Relaxed structures from a DFT study of N(CH3)2 adsorbed on Al/Co-terminated CoAl(110)

They can include metastable forms and reference structures, such as a clean host or a free molecule. Learned potentials proposed many of the starting structures, and made any amorphous part.

A slab (Al32C2Co32H6N), relaxed in rev-vdW-DF2 with the first 32 atoms held:
73
Lattice="9.8332 0 0 -3.2777 9.2708 0 0 0 22.5" pbc="T T F"
Al 0 0 6
Co 2.458 0 6
Al 4.917 0 6
Co 7.375 0 6
Co -0.819 2.318 6
Al 1.639 2.318 6
Co 4.097 2.318 6
Al 6.555 2.318 6
Al -1.639 4.635 6
Co 0.819 4.635 6
Al 3.278 4.635 6
Co 5.736 4.635 6
Co -2.458 6.953 6
Al 0 6.953 6
Co 2.458 6.953 6
Al 4.917 6.953 6
Co 0.819 1.159 8.007
Al 3.278 1.159 8.007
Co 5.736 1.159 8.007
Al 8.194 1.159 8.007
Al 0 3.477 8.007
Co 2.458 3.477 8.007
Al 4.917 3.477 8.007
Co 7.375 3.477 8.007
Co -0.819 5.794 8.007
Al 1.639 5.794 8.007
Co 4.097 5.794 8.007
Al 6.555 5.794 8.007
Al -1.639 8.112 8.007
Co 0.819 8.112 8.007
Al 3.278 8.112 8.007
Co 5.736 8.112 8.007
Co 2.453 0.001 9.995
Al 4.924 0.001 10.016
Co -0.796 2.326 10.035
Al 1.643 2.324 10.032
Co 4.09 2.334 10.005
Al 6.561 2.318 10.007
Co 0.813 4.617 10.023
Co 5.731 4.632 10.001
Al 8.186 4.635 10.022
Al 4.918 6.948 10.005
Al 0.001 6.954 9.99
Co 2.469 6.956 9.98
Co 7.37 6.951 9.987
Co 4.099 9.268 9.993
Al 6.55 9.262 10.019
Al 3.274 4.626 10.052
Co 0.871 1.103 11.943
Co 5.768 1.173 11.938
Co 7.364 3.447 11.942
Co -0.796 5.824 11.908
Co 4.128 5.826 11.947
Co 0.819 8.084 11.925
Co 5.721 8.072 11.936
Al 1.671 5.81 12.028
Al 3.355 1.106 12.072
Al 8.208 1.141 12.1
Co 2.44 3.366 12.06
Al 4.902 3.483 12.148
Al 6.585 5.771 12.14
Al -1.64 8.081 12.112
Al 3.269 8.125 12.142
Al -0.057 3.549 12.267
H 0.801 1.158 13.744
N 1.243 3.315 13.722
C 1.16 2.014 14.397
H 1.379 5.343 14.383
H 2.126 1.703 14.833
C 1.495 4.319 14.773
H 0.396 2.042 15.199
H 2.515 4.221 15.179
H 0.764 4.201 15.595

A slab (Al32C2Co32H6N), relaxed in rev-vdW-DF2 with the first 32 atoms held:
73
Lattice="9.8332 0 0 -3.2777 9.2708 0 0 0 22.5" pbc="T T F"
Al 0 0 6
Co 2.458 0 6
Al 4.917 0 6
Co 7.375 0 6
Co -0.819 2.318 6
Al 1.639 2.318 6
Co 4.097 2.318 6
Al 6.555 2.318 6
Al -1.639 4.635 6
Co 0.819 4.635 6
Al 3.278 4.635 6
Co 5.736 4.635 6
Co -2.458 6.953 6
Al 0 6.953 6
Co 2.458 6.953 6
Al 4.917 6.953 6
Co 0.819 1.159 8.007
Al 3.278 1.159 8.007
Co 5.736 1.159 8.007
Al 8.194 1.159 8.007
Al 0 3.477 8.007
Co 2.458 3.477 8.007
Al 4.917 3.477 8.007
Co 7.375 3.477 8.007
Co -0.819 5.794 8.007
Al 1.639 5.794 8.007
Co 4.097 5.794 8.007
Al 6.555 5.794 8.007
Al -1.639 8.112 8.007
Co 0.819 8.112 8.007
Al 3.278 8.112 8.007
Co 5.736 8.112 8.007
Al 0 0 10.018
Co 2.453 0.016 10.002
Al 4.917 0 9.991
Co -0.802 2.318 10.002
Co 4.086 2.319 9.99
Al 6.579 2.301 10.012
Al -1.639 4.635 9.991
Co 0.825 4.625 9.99
Al 3.278 4.635 10.047
Co 5.731 4.645 9.99
Al -0.023 6.969 10.012
Co 2.47 6.951 9.99
Co 7.357 6.952 10.002
Co 4.103 9.254 10.002
Al 1.648 2.33 10.071
Al 4.908 6.94 10.072
Co 5.72 1.094 11.923
Co 7.43 3.514 11.923
Co -0.873 5.756 11.923
Co 0.837 8.175 11.923
Co 0.802 1.134 11.969
Al 5.034 3.394 11.974
Al 1.523 5.875 11.976
Co 5.754 8.137 11.969
Al 3.254 1.201 12.149
Al 8.169 1.177 12.135
Al 0.049 3.468 12.15
Co 2.558 3.615 12.149
Al -1.613 8.093 12.135
Co 3.998 5.652 12.151
Al 6.507 5.802 12.15
Al 3.302 8.068 12.151
N 3.28 4.629 13.737
H 5.026 3.398 14.165
H 1.535 5.86 14.171
C 4.22 3.959 14.669
C 2.338 5.292 14.672
H 3.676 3.235 15.302
H 1.844 4.539 15.312
H 4.711 4.707 15.318
H 2.881 6.009 15.314
